Relaxed surfaces of TaKB2O6 (Pa-3)

Miller indices refer to the conventional cell with roughly a = 7.7 Å. A slab's termination, or an adsorbate's site, needn't be the most stable one. Unless it was free, the lattice is the bulk crystal's, which may come from another functional.

A (100) slab (16 B, 8 K, 48 O and 8 Ta atoms), relaxed in r2SCAN:
80
Lattice="7.7715 0 0 0 7.7715 0 0 0 30.357" pbc="T T F"
O 6.549 2.994 7.596
O 5.108 6.879 7.596
K 7.537 0.207 7.653
K 4.12 4.092 7.653
O 3.342 1.478 8.351
O 0.543 5.364 8.351
O 1.392 2.769 8.636
O 2.494 6.654 8.636
Ta 7.407 3.691 8.96
Ta 4.25 7.577 8.96
B 2.279 1.872 9.109
B 1.607 5.758 9.109
O 5.703 0.88 9.695
O 5.954 4.766 9.695
O 2.099 1.23 10.335
O 1.787 5.115 10.335
O 7.212 2.508 10.524
O 4.445 6.394 10.524
B 6.462 1.377 10.726
B 5.195 5.263 10.726
B 2.172 1.758 11.616
B 1.714 5.644 11.616
O 6.498 0.713 11.919
O 3.201 2.592 11.914
O 5.159 4.599 11.919
O 0.684 6.478 11.914
O 1.349 1.295 12.586
O 2.537 5.181 12.586
Ta 7.761 0.013 13.237
K 3.923 0.124 13.201
Ta 3.896 3.899 13.237
K 7.734 4.01 13.201
O 5.203 2.596 13.909
O 6.455 6.482 13.909
O 2.576 3.216 14.542
O 1.31 7.102 14.542
O 7.09 1.316 14.551
O 4.567 5.202 14.551
B 6.214 2.338 14.8
B 5.443 6.224 14.8
B 2.328 2.338 15.557
B 1.557 6.224 15.557
O 3.205 1.316 15.806
O 6.462 3.216 15.815
O 0.681 5.202 15.806
O 5.196 7.102 15.815
O 1.317 2.596 16.448
O 2.569 6.482 16.448
Ta 3.875 0.013 17.12
Ta 0.011 3.899 17.12
K 0.038 0.124 17.156
K 3.848 4.01 17.156
O 5.234 1.295 17.77
O 6.423 5.181 17.77
O 2.612 0.713 18.438
O 7.087 2.592 18.443
O 1.274 4.599 18.438
O 4.57 6.478 18.443
B 6.058 1.758 18.741
B 5.599 5.644 18.741
B 2.576 1.377 19.631
B 1.31 5.263 19.631
O 3.327 2.508 19.833
O 0.559 6.394 19.833
O 5.985 1.23 20.022
O 5.672 5.115 20.022
O 1.817 0.88 20.662
O 2.068 4.766 20.662
B 6.164 1.872 21.248
B 5.493 5.758 21.248
Ta 3.521 3.691 21.397
Ta 0.365 7.577 21.397
O 5.278 2.769 21.721
O 6.379 6.654 21.721
O 7.228 1.478 22.006
O 4.429 5.364 22.006
K 3.651 0.207 22.704
K 0.234 4.092 22.704
O 2.663 2.994 22.761
O 1.223 6.879 22.761
